Relaxed point defects in Ga2Se5 (Cc)

Each is one defect in a periodic cell, named by the atoms that it adds and removes. Nearby atoms may have rearranged, and its site needn't be the most stable one. Unless it was free, the lattice is the bulk crystal's, which may come from another functional.

Se in place of one Ga atom (Ga19Se51, charge +3), loosely relaxed in r2SCAN+rVV10:
70
Lattice="-9.6222 -7.4488 -0.363 -9.6222 7.4488 -0.363 -0.1367 0 -12.3466" pbc="T T T"
Se -9.633 6.833 -11.692
Se -13.488 -3.954 -11.475
Se -9.789 -3.932 -11.495
Se -11.664 3.484 -11.511
Se -7.699 3.457 -11.365
Se -5.906 -3.974 -11.255
Se -15.364 -0.268 -11.331
Se -11.538 -0.275 -11.146
Se -7.727 -0.318 -11.007
Se -3.907 -0.269 -10.863
Ga -13.462 -1.692 -10.693
Ga -11.646 5.696 -10.719
Ga -9.658 -1.759 -10.556
Ga -7.652 5.688 -10.618
Ga -5.822 -1.76 -10.432
Se -11.562 -4.553 -9.995
Se -9.36 2.845 -9.699
Se -13.17 2.884 -9.719
Se -7.439 -4.644 -9.55
Se -5.678 2.814 -9.342
Ga -15.451 -0.01 -8.857
Se -9.734 -7.069 -8.804
Ga -11.617 -0.027 -8.665
Se -17.543 -1.354 -8.516
Ga -7.799 -0.089 -8.532
Ga -4.002 -0.012 -8.394
Se -13.594 -1.467 -8.227
Se -9.752 -1.523 -8.076
Se -15.643 2.191 -8.053
Se -5.886 -1.514 -7.943
Se -1.949 -1.365 -7.888
Se -11.684 2.209 -7.932
Se -7.871 2.187 -7.843
Se -9.897 -5.193 -7.628
Se -4.11 2.201 -7.582
Se -13.389 3.939 -5.356
Se -11.515 -3.541 -5.286
Se -9.656 3.91 -5.347
Se -7.716 -3.542 -5.217
Se -15.305 0.252 -5.146
Se -5.861 3.958 -5.053
Se -11.455 0.28 -4.988
Se -9.546 -7.224 -4.9
Se -7.614 0.287 -4.853
Se -3.78 0.261 -4.675
Ga -13.403 1.688 -4.544
Ga -11.488 -5.759 -4.446
Ga -7.623 -5.743 -4.367
Ga -9.547 1.743 -4.419
Ga -5.704 1.729 -4.252
Se -11.517 4.457 -3.957
Se -9.372 -2.88 -3.59
Se -13.134 -2.835 -3.582
Se -7.323 4.617 -3.287
Se -5.712 -2.754 -3.086
Ga -15.382 0.055 -2.656
Ga -9.616 -7.379 -2.466
Ga -11.535 0.044 -2.51
Ga -7.714 0.082 -2.383
Ga -3.863 0.016 -2.188
Se -13.482 1.491 -2.073
Se -7.708 -5.949 -1.887
Se -15.434 -2.187 -1.895
Se -9.653 1.52 -1.93
Se -11.647 -2.197 -1.771
Se -5.801 1.476 -1.773
Se -7.782 -2.203 -1.69
Se -1.955 1.473 -1.616
Se -4.076 -2.208 -1.414
Se -9.635 5.45 -1.287

Se in place of one Ga atom (Ga19Se51, charge -1), loosely relaxed in r2SCAN+rVV10:
70
Lattice="-9.6222 -7.4488 -0.363 -9.6222 7.4488 -0.363 -0.1367 0 -12.3466" pbc="T T T"
Se -13.625 -3.862 -11.687
Se -9.698 -3.838 -11.454
Se -11.673 3.64 -11.471
Se -9.576 7.195 -11.461
Se -15.371 -0.214 -11.362
Se -7.802 3.568 -11.415
Se -5.889 -3.912 -11.254
Se -11.538 -0.202 -11.195
Se -7.654 -0.222 -11.058
Se -3.845 -0.225 -10.919
Ga -13.481 -1.68 -10.799
Ga -11.43 5.887 -10.712
Ga -9.612 -1.638 -10.64
Ga -7.774 5.827 -10.602
Ga -5.75 -1.694 -10.468
Se -11.361 -4.408 -9.811
Se -13.197 2.938 -9.743
Se -9.35 2.898 -9.701
Se -5.553 2.898 -9.606
Se -7.447 -4.593 -9.546
Ga -15.508 -0.115 -8.871
Ga -11.617 0.016 -8.718
Ga -7.75 0.022 -8.581
Ga -3.941 0.05 -8.458
Se -13.52 -1.461 -8.312
Se -9.7 -1.418 -8.152
Se -7.646 5.746 -8.174
Se -15.676 2.115 -8.079
Se -9.701 -7.212 -7.999
Se -5.865 -1.433 -7.994
Se -2.041 -1.384 -7.86
Se -11.746 2.233 -7.925
Se -10.096 -4.893 -7.809
Se -7.895 2.243 -7.848
Se -4.115 2.267 -7.716
Se -13.561 3.85 -5.475
Se -11.629 -3.613 -5.272
Se -9.618 3.851 -5.317
Se -7.783 -3.63 -5.183
Se -15.36 0.215 -5.098
Se -5.8 3.878 -5.084
Se -11.49 0.212 -5.014
Se -7.607 0.211 -4.874
Se -3.749 0.228 -4.673
Se -9.562 -7.293 -4.644
Ga -13.434 1.673 -4.593
Ga -9.553 1.657 -4.469
Ga -11.452 -5.795 -4.369
Ga -7.685 -5.799 -4.257
Ga -5.689 1.67 -4.271
Se -13.186 -2.899 -3.556
Se -11.195 4.509 -3.608
Se -9.335 -2.91 -3.472
Se -5.464 -2.916 -3.372
Se -7.4 4.542 -3.385
Ga -15.418 0.008 -2.614
Ga -11.564 -0.004 -2.537
Ga -7.717 -0.025 -2.397
Ga -3.878 -0.038 -2.193
Se -17.312 1.497 -2.141
Se -13.495 1.457 -2.108
Se -9.657 1.436 -1.986
Se -15.614 -2.226 -1.89
Ga -0.022 0 -1.753
Se -5.83 1.42 -1.797
Se -11.717 -2.212 -1.741
Se -9.867 5.129 -1.709
Se -7.865 -2.243 -1.64
Se -4.035 -2.282 -1.504
Se -2.031 1.444 -1.533

Se in place of one Ga atom (Ga19Se51, charge -3), loosely relaxed in r2SCAN+rVV10:
70
Lattice="-9.6222 -7.4488 -0.363 -9.6222 7.4488 -0.363 -0.1367 0 -12.3466" pbc="T T T"
Se -13.6 -3.789 -11.56
Se -11.612 3.626 -11.531
Se -9.716 -3.869 -11.428
Se -5.826 -3.81 -11.361
Se -7.774 3.45 -11.441
Se -9.563 7.041 -11.368
Se -15.54 -0.205 -11.279
Se -11.633 -0.221 -11.184
Se -7.721 -0.264 -11.094
Se -3.787 -0.21 -10.891
Ga -9.711 -1.656 -10.63
Ga -13.643 -1.602 -10.633
Ga -5.724 -1.623 -10.494
Ga -7.803 5.655 -10.481
Ga -11.435 5.811 -10.535
Se -13.258 2.922 -9.858
Se -9.426 2.825 -9.796
Se -11.209 -4.544 -9.646
Se -7.366 -4.366 -9.565
Se -5.52 2.826 -9.551
Ga -15.995 0.128 -8.788
Ga -11.729 0.069 -8.696
Ga -7.821 -0.004 -8.612
Ga -3.86 -0.047 -8.384
Se -18.386 0.381 -8.269
Se -9.797 -1.383 -8.161
Se -13.686 -1.257 -8.22
Se -15.441 2.432 -8.168
Se -7.581 5.4 -8.102
Se -5.925 -1.401 -8.03
Se -11.783 2.323 -7.999
Se -7.975 2.193 -7.865
Se -9.717 -4.75 -7.795
Se -2.114 -1.494 -7.802
Se -4.104 2.198 -7.662
Se -13.501 3.861 -5.475
Se -11.577 -3.606 -5.381
Se -9.604 3.855 -5.314
Se -7.708 -3.632 -5.233
Se -15.343 0.205 -5.144
Se -5.807 3.854 -5.111
Se -11.471 0.218 -5.036
Se -7.603 0.193 -4.873
Se -9.587 -7.289 -4.735
Se -3.741 0.228 -4.675
Ga -13.421 1.673 -4.623
Ga -9.538 1.665 -4.479
Ga -11.453 -5.76 -4.43
Ga -7.678 -5.823 -4.359
Ga -5.69 1.655 -4.292
Se -13.141 -2.894 -3.64
Se -11.128 4.529 -3.565
Se -9.278 -2.915 -3.528
Se -5.396 -2.899 -3.367
Se -7.366 4.552 -3.384
Ga -15.421 0.012 -2.654
Ga -11.554 -0.01 -2.556
Ga -7.712 -0.036 -2.394
Ga -9.655 -7.414 -2.253
Ga -3.85 0.005 -2.192
Se -17.325 1.497 -2.217
Se -13.49 1.452 -2.135
Se -9.649 1.434 -1.991
Se -15.57 -2.211 -1.902
Se -11.712 -2.221 -1.788
Se -5.827 1.427 -1.809
Se -7.872 -2.258 -1.651
Se -2.009 1.508 -1.576
Se -9.829 5.225 -1.641
Se -3.993 -2.235 -1.501

Se in place of one Ga atom (Ga19Se51, charge -5), loosely relaxed in r2SCAN+rVV10:
70
Lattice="-9.6222 -7.4488 -0.363 -9.6222 7.4488 -0.363 -0.1367 0 -12.3466" pbc="T T T"
Se -13.424 -3.992 -11.543
Se -16.543 -2.007 -11.521
Se -11.658 3.581 -11.484
Se -7.69 3.158 -11.413
Se -9.646 -3.924 -11.32
Se -15.139 0.404 -11.298
Se -5.885 -3.825 -11.176
Se -11.618 -0.331 -11.182
Se -9.768 7.321 -11.174
Se -7.734 -0.24 -10.966
Ga -14.169 -1.798 -10.846
Se -3.885 -0.234 -10.832
Ga -11.507 5.81 -10.71
Ga -9.721 -1.668 -10.608
Ga -5.815 -1.631 -10.383
Se -9.318 2.849 -9.696
Se -13.213 2.944 -9.714
Se -11.274 -4.523 -9.629
Se -5.436 2.701 -9.557
Se -7.444 -4.481 -9.395
Ga -19.179 -0.057 -9.149
Ga -15.607 0.106 -8.932
Ga -11.814 -0.096 -8.799
Ga -7.867 0 -8.502
Se -13.772 -1.496 -8.356
Ga -3.861 -0.025 -8.375
Se -9.81 -1.442 -8.107
Se -17.41 -1.175 -8.059
Se -15.523 2.306 -8.008
Se -1.976 -1.462 -7.85
Se -5.896 -1.383 -7.904
Se -11.801 2.105 -7.922
Se -9.838 -5.323 -7.842
Se -7.913 2.241 -7.799
Se -4.02 2.203 -7.618
Se -9.996 3.796 -5.439
Se -13.524 3.863 -5.358
Se -6.025 3.86 -5.405
Se -11.258 -3.452 -5.152
Se -7.577 -3.521 -5.072
Se -15.35 0.254 -5.117
Se -11.519 0.17 -4.97
Se -7.645 0.266 -4.873
Se -9.58 -7.156 -4.831
Se -3.724 0.354 -4.701
Ga -13.429 1.685 -4.534
Ga -9.617 1.691 -4.466
Ga -11.449 -5.621 -4.375
Ga -5.699 1.779 -4.351
Ga -7.652 -5.709 -4.293
Se -7.589 4.476 -3.8
Se -11.39 4.54 -3.555
Se -13.565 -2.802 -3.536
Se -5.724 -2.898 -3.314
Se -9.636 -2.823 -3.25
Ga -15.442 -0.071 -2.674
Ga -11.574 -0.127 -2.507
Ga -7.728 0.016 -2.398
Ga -9.669 7.417 -2.375
Se -15.414 -2.397 -2.215
Ga -3.874 0.007 -2.229
Se -17.357 1.396 -2.168
Se -13.509 1.336 -2.055
Se -9.683 1.461 -2.009
Se -5.818 1.509 -1.891
Se -9.739 5.17 -1.74
Se -1.981 1.442 -1.557
Se -7.587 -2.134 -1.534
Se -3.964 -2.161 -1.431
Se -11.122 -2.136 -1.419

Se in place of one Ga atom (Ga19Se51, charge +2, atomic moments summing to 0.7 μB), loosely relaxed in r2SCAN+rVV10:
70
Lattice="-9.6222 -7.4488 -0.363 -9.6222 7.4488 -0.363 -0.1367 0 -12.3466" pbc="T T T"
Se -13.598 -3.934 -11.612
Se -9.622 6.828 -11.556
Se -9.743 -3.938 -11.464
Se -11.716 3.468 -11.502
Se -7.763 3.409 -11.425
Se -15.374 -0.287 -11.322
Se -5.904 -3.993 -11.244
Se -11.528 -0.288 -11.169
Se -7.692 -0.319 -11.032
Se -3.874 -0.284 -10.879
Ga -13.458 -1.734 -10.745
Ga -11.632 5.666 -10.681
Ga -9.626 -1.751 -10.581
Ga -7.614 5.606 -10.572
Ga -5.796 -1.769 -10.451
Se -11.437 -4.572 -9.878
Se -13.222 2.832 -9.719
Se -9.363 2.809 -9.706
Se -7.448 -4.669 -9.543
Se -5.593 2.834 -9.529
Ga -15.459 -0.141 -8.835
Ga -11.598 -0.058 -8.688
Ga -7.773 -0.071 -8.552
Se -9.697 -7.289 -8.509
Ga -3.991 0.015 -8.422
Se -13.529 -1.521 -8.261
Se -9.711 -1.523 -8.101
Se -15.676 2.08 -8.056
Se -7.69 5.727 -8.124
Se -5.861 -1.506 -7.965
Se -10.107 -5.088 -7.85
Se -11.726 2.169 -7.935
Se -2.01 -1.422 -7.848
Se -7.921 2.171 -7.845
Se -4.115 2.238 -7.664
Se -11.549 -3.512 -5.311
Se -7.719 -3.534 -5.255
Se -13.371 3.994 -5.291
Se -9.69 3.966 -5.303
Se -15.296 0.297 -5.123
Se -5.873 3.979 -5.063
Se -11.461 0.327 -4.968
Se -9.548 -7.195 -4.882
Se -7.632 0.317 -4.857
Se -3.787 0.29 -4.694
Ga -11.492 -5.724 -4.471
Ga -13.403 1.727 -4.512
Ga -7.628 -5.718 -4.365
Ga -9.548 1.779 -4.406
Ga -5.715 1.752 -4.265
Se -11.518 4.492 -3.866
Se -9.359 -2.858 -3.611
Se -13.133 -2.804 -3.589
Se -7.317 4.66 -3.281
Se -5.684 -2.749 -3.131
Ga -15.392 0.101 -2.628
Ga -11.536 0.08 -2.485
Ga -9.631 -7.325 -2.431
Ga -7.72 0.094 -2.385
Ga -3.875 0.051 -2.203
Se -11.606 -5.924 -2
Se -13.483 1.524 -2.04
Se -7.716 -5.892 -1.881
Se -15.436 -2.141 -1.882
Se -9.645 1.543 -1.916
Se -11.638 -2.174 -1.785
Se -5.811 1.502 -1.785
Se -7.806 -2.188 -1.713
Se -4.102 -2.168 -1.413
Se -9.649 5.526 -1.24

Se in place of one Ga atom (Ga19Se51, charge -2, atomic moments summing to 0.7 μB), relaxed in r2SCAN+rVV10:
70
Lattice="-9.6222 -7.4488 -0.363 -9.6222 7.4488 -0.363 -0.1367 0 -12.3466" pbc="T T T"
Se -13.611 -3.894 -11.699
Se -11.628 3.716 -11.457
Se -9.559 7.232 -11.459
Se -9.684 -3.828 -11.385
Se -15.338 -0.238 -11.378
Se -7.811 3.609 -11.415
Se -5.838 -3.832 -11.302
Se -11.524 -0.206 -11.215
Se -7.639 -0.198 -11.076
Se -3.801 -0.188 -10.896
Ga -13.457 -1.709 -10.815
Ga -9.585 -1.615 -10.612
Ga -11.383 5.939 -10.57
Ga -7.783 5.862 -10.56
Ga -5.707 -1.63 -10.452
Se -13.206 2.938 -9.802
Se -11.366 -4.356 -9.716
Se -9.367 2.949 -9.704
Se -7.342 -4.62 -9.605
Se -5.555 2.911 -9.612
Ga -15.47 -0.154 -8.878
Ga -11.617 0.073 -8.749
Ga -7.717 0.106 -8.597
Ga -3.835 0.019 -8.4
Se -13.461 -1.467 -8.326
Se -7.634 5.773 -8.153
Se -9.679 -1.293 -8.138
Se -15.525 2.118 -8.147
Se -5.878 -1.382 -7.998
Se -11.756 2.281 -7.954
Se -9.151 -6.665 -7.89
Se -1.987 -1.335 -7.817
Se -7.873 2.317 -7.848
Se -10.042 -4.541 -7.717
Se -4.122 2.266 -7.721
Se -13.559 3.811 -5.484
Se -11.67 -3.647 -5.271
Se -9.638 3.813 -5.324
Se -7.77 -3.679 -5.214
Se -15.371 0.157 -5.134
Se -5.809 3.851 -5.077
Se -11.502 0.168 -5.029
Se -7.621 0.183 -4.885
Se -9.607 -7.373 -4.674
Se -3.774 0.195 -4.679
Ga -13.45 1.624 -4.618
Ga -9.57 1.623 -4.478
Ga -11.463 -5.837 -4.394
Ga -7.729 -5.881 -4.349
Ga -5.705 1.643 -4.277
Se -11.205 4.471 -3.601
Se -9.323 -2.956 -3.507
Se -13.201 -2.936 -3.518
Se -5.46 -2.96 -3.373
Se -7.417 4.509 -3.379
Ga -15.45 -0.019 -2.646
Ga -11.575 -0.052 -2.55
Ga -7.728 -0.061 -2.409
Ga -3.888 -0.058 -2.197
Se -17.341 1.475 -2.215
Se -13.512 1.41 -2.135
Ga -9.666 7.407 -2.11
Se -9.671 1.399 -1.996
Se -15.657 -2.234 -1.878
Se -5.848 1.392 -1.801
Se -7.875 -2.28 -1.657
Se -11.703 -2.25 -1.733
Se -9.877 5.088 -1.702
Se -2.046 1.425 -1.55
Se -4.034 -2.304 -1.511
